Relaxed crystal structures

BiZnO3 (R3), relaxed in r2SCAN:
{"group": "R3", "cell": {"a": 5.502, "c": 14.661}, "sites": [["Zn", "3a", 0, 0, 0], ["Zn", "3a", 0, 0, 0.4951], ["Bi", "3a", 0, 0, 0.22], ["Bi", "3a", 0, 0, 0.7091], ["O", "9b", 0.3603, 0.0682, 0.9446], ["O", "9b", 0.9802, 0.652, 0.4393]]}

BiZnO3 (R-3), no spin, relaxed in r2SCAN:
{"group": "R-3", "cell": {"a": 5.44, "c": 16.161}, "sites": [["Zn", "6c", 0, 0, 0.1985], ["Bi", "3a", 0, 0, 0], ["Bi", "3b", 0, 0, 0.5], ["O", "18f", 0.3509, 0.0061, 0.2355]]}

BiFeO3 (R3c), relaxed in LDA:
{"group": "R3c", "cell": {"a": 5.482, "c": 13.351}, "sites": [["Bi", "6a", 0, 0, 0], ["Fe", "6a", 0, 0, 0.2301], ["O", "18b", 0.4374, 0.0178, 0.9603]]}
